Relaxed structures: GaSb/Al0.0625Ga0.9375Sb on In0.375Ga0.625Sb(001)

Each layer is strained to the substrate's lattice, and an alloy is one quasirandom cell.

Bulk GaSb, strained in its (001) plane (GaSb), relaxed in r2SCAN+rVV10:
{"group": "I-4m2", "cell": {"a": 4.431, "c": 5.965}, "sites": [["Ga", "2a", 0, 0, 0], ["Sb", "2d", 0, 0.5, 0.75]]}

Bulk Al0.0625Ga0.9375Sb, strained in its (001) plane (Al0.0625Ga0.9375Sb), relaxed in r2SCAN+rVV10:
{"group": "P-4m2", "cell": {"a": 8.861, "c": 11.959}, "sites": [["Al", "1a", 0, 0, 0], ["Ga", "1b", 0.5, 0.5, 0], ["Ga", "1c", 0.5, 0.5, 0.5], ["Ga", "1d", 0, 0, 0.5], ["Ga", "2g", 0, 0.5, 0], ["Ga", "2g", 0, 0.5, 0.5], ["Ga", "8l", 0.2502, 0.2503, 0.7497], ["Sb", "4j", 0, 0.25, 0.3751], ["Sb", "4j", 0, 0.2511, 0.8744], ["Sb", "4k", 0.2501, 0.5, 0.1251], ["Sb", "4k", 0.2502, 0.5, 0.6247]]}

A superlattice of the two layers (2 Al, 46 Ga and 48 Sb atoms), relaxed in r2SCAN:
96
Lattice="8.8615 0 0 0 8.8615 0 0 0 35.8335" pbc="T T T"
Ga 0 0 0.741
Ga 4.431 0 0.742
Ga 0 4.431 0.741
Ga 4.431 4.431 0.745
Sb 2.215 0 2.234
Sb 6.646 0 2.234
Sb 2.215 4.431 2.235
Sb 6.647 4.431 2.235
Ga 2.215 2.215 3.726
Ga 6.646 2.215 3.726
Ga 2.215 6.646 3.726
Ga 6.646 6.646 3.726
Sb 0 2.215 5.219
Sb 4.431 2.215 5.218
Sb 0 6.646 5.218
Sb 4.431 6.646 5.218
Ga 0 0 6.71
Ga 4.431 0 6.71
Ga 0 4.431 6.71
Ga 4.431 4.431 6.71
Sb 2.215 0 8.201
Sb 6.646 0 8.201
Sb 2.215 4.431 8.202
Sb 6.646 4.431 8.202
Ga 2.215 2.215 9.693
Ga 6.646 2.215 9.693
Ga 2.215 6.646 9.693
Ga 6.646 6.646 9.693
Sb 0 2.215 11.185
Sb 4.431 2.215 11.184
Sb 0 6.646 11.185
Sb 4.431 6.647 11.184
Ga 0 0 12.677
Ga 4.431 0 12.676
Ga 0 4.431 12.676
Ga 4.431 4.431 12.674
Sb 2.216 0 14.169
Sb 6.646 0 14.169
Sb 2.218 4.431 14.166
Sb 6.644 4.431 14.166
Ga 2.217 2.218 15.659
Ga 6.645 2.218 15.659
Ga 2.217 6.644 15.659
Ga 6.645 6.644 15.659
Sb 0 2.223 17.15
Sb 4.431 2.216 17.155
Sb 0 6.638 17.15
Sb 4.431 6.646 17.155
Al 0 0 18.649
Ga 4.431 0 18.649
Ga 0 4.431 18.649
Ga 4.431 4.431 18.648
Sb 2.224 0 20.148
Sb 6.637 0 20.148
Sb 2.216 4.431 20.142
Sb 6.645 4.431 20.142
Ga 2.219 2.217 21.639
Ga 6.643 2.217 21.639
Ga 2.219 6.645 21.639
Ga 6.643 6.645 21.639
Sb 0 2.215 23.129
Sb 4.431 2.218 23.133
Sb 0 6.646 23.129
Sb 4.431 6.644 23.133
Ga 0 0 24.623
Ga 4.431 0 24.624
Ga 0 4.431 24.623
Ga 4.431 4.431 24.624
Sb 2.215 0 26.118
Sb 6.646 0 26.118
Sb 2.217 4.431 26.114
Sb 6.644 4.431 26.114
Ga 2.217 2.218 27.609
Ga 6.645 2.218 27.609
Ga 2.217 6.643 27.609
Ga 6.645 6.643 27.609
Sb 0 2.224 29.101
Sb 4.431 2.216 29.106
Sb 0 6.638 29.101
Sb 4.431 6.646 29.106
Al 0 0 30.601
Ga 4.431 0 30.601
Ga 0 4.431 30.6
Ga 4.431 4.431 30.6
Sb 2.224 0 32.1
Sb 6.637 0 32.1
Sb 2.216 4.431 32.094
Sb 6.646 4.431 32.094
Ga 2.219 2.217 33.591
Ga 6.643 2.217 33.591
Ga 2.219 6.644 33.591
Ga 6.643 6.644 33.591
Sb 0 2.216 35.081
Sb 4.431 2.218 35.086
Sb 0 6.646 35.081
Sb 4.431 6.643 35.086
